Relaxed structures: P-4m2 Si3Ge(210) [diamond structure (310)] on P42/mnm TiO2(100)

2 cells of Si3Ge(210) on 7 of TiO2(100), with [001] along [01-1]; the film is strained by +1.0% and −1.1% in the plane and +0.1% along its normal. The learned potential PET-MAD placed the film on the substrate, for up to three pairs of terminations. DFT then relaxed up to 6 Å on each side of the interface, with the rest of the substrate held and the rest of the film rigid, and the same atoms of each slab alone.

The strained slab of P-4m2 Si3Ge(210) [diamond structure (310)] alone (Ge26H12Si78), relaxed in r2SCAN+rVV10:
116
Lattice="2.9574 4.5875 0 -14.787 9.175 0 0 0 38.4" pbc="T T F"
Si -0.46 3.898 7.298
Si -7.853 8.485 7.298
Si -2.42 3.261 8.423
Si -9.813 7.848 8.423
Ge 0.881 2.329 8.45
Ge -6.512 6.917 8.45
Si -4.105 6.992 8.597
Si -11.498 11.579 8.597
Si 0.169 5.566 8.888
Si -7.224 10.153 8.887
Ge -3.609 4.857 9.701
Ge -11.002 9.445 9.701
Si -0.6 1.067 9.801
Si -7.993 5.655 9.801
Si -1.335 5.019 10.633
Si -4.251 8.228 10.632
Si -8.728 9.606 10.633
Si -11.645 12.816 10.632
Ge -0.592 2.865 11.467
Si -5.013 3.968 11.458
Ge -7.985 7.452 11.467
Si -12.407 8.556 11.458
Si 1.643 3.09 12.355
Si -1.312 6.541 12.405
Si -5.751 7.678 12.355
Si -8.706 11.129 12.405
Si -2.07 2.118 13.223
Ge -5.022 5.593 13.224
Si -9.463 6.705 13.223
Ge -12.415 10.181 13.224
Si 1.643 4.669 14.108
Si -2.803 5.855 14.09
Si -5.75 9.257 14.108
Si -10.196 10.443 14.09
Ge -2.065 3.759 14.955
Si -6.506 4.87 14.954
Ge -9.458 8.346 14.955
Si -13.899 9.458 14.954
Si 0.154 4.02 15.821
Si -2.793 7.422 15.839
Si -7.239 8.608 15.821
Si -10.187 12.009 15.839
Ge 0.893 1.923 16.687
Si -3.548 3.035 16.686
Ge -6.501 6.511 16.687
Si -10.942 7.623 16.686
Si 0.164 5.587 17.571
Si -4.282 6.773 17.552
Si -7.229 10.174 17.571
Si -11.675 11.36 17.552
Si -0.591 1.2 18.417
Ge -3.543 4.676 18.418
Si -7.984 5.788 18.417
Ge -10.937 9.264 18.418
Si -1.324 4.938 19.284
Si -4.272 8.339 19.302
Si -8.718 9.525 19.284
Si -11.665 12.927 19.302
Ge -0.586 2.841 20.15
Si -5.027 3.953 20.149
Ge -7.979 7.428 20.15
Si -12.421 8.54 20.149
Si 1.633 3.103 21.015
Si -1.314 6.504 21.034
Si -5.76 7.69 21.015
Si -8.708 11.092 21.034
Si -2.07 2.118 21.88
Ge -5.022 5.593 21.881
Si -9.463 6.705 21.88
Ge -12.415 10.181 21.881
Si -2.803 5.855 22.747
Si -10.196 10.443 22.747
Si 1.643 4.669 22.765
Si -5.75 9.257 22.765
Ge -2.065 3.759 23.613
Si -6.506 4.87 23.611
Ge -9.458 8.346 23.613
Si -13.899 9.458 23.611
Si 0.163 4.016 24.479
Si -2.795 7.419 24.483
Si -7.231 8.603 24.479
Si -10.189 12.007 24.483
Si -3.563 3.032 25.339
Si -10.957 7.62 25.339
Ge 0.895 1.925 25.355
Ge -6.499 6.513 25.355
Si 0.153 5.586 26.227
Si -4.261 6.75 26.19
Si -7.241 10.173 26.227
Si -11.655 11.337 26.19
Si -0.618 1.217 27.072
Ge -3.519 4.661 27.076
Si -8.011 5.804 27.072
Ge -10.913 9.249 27.076
Si -4.21 8.369 27.871
Si -11.604 12.956 27.871
Si -1.314 4.927 27.955
Si -8.707 9.515 27.955
Ge -0.724 2.804 28.834
Si -5.034 3.991 28.784
Ge -8.117 7.392 28.834
Si -12.428 8.579 28.784
H -5.053 7.889 29
H -12.446 12.477 29
H 0.564 2.841 29.643
H -6.829 7.429 29.643
Si -1.687 6.459 29.693
Si -9.08 11.046 29.693
H -1.8 2.366 29.816
H -5.074 5.036 29.849
H -9.193 6.953 29.816
H -12.468 9.623 29.849
H -2.957 6.036 30.345
H -10.351 10.623 30.345
H -0.641 6.428 30.746
H -8.035 11.016 30.746
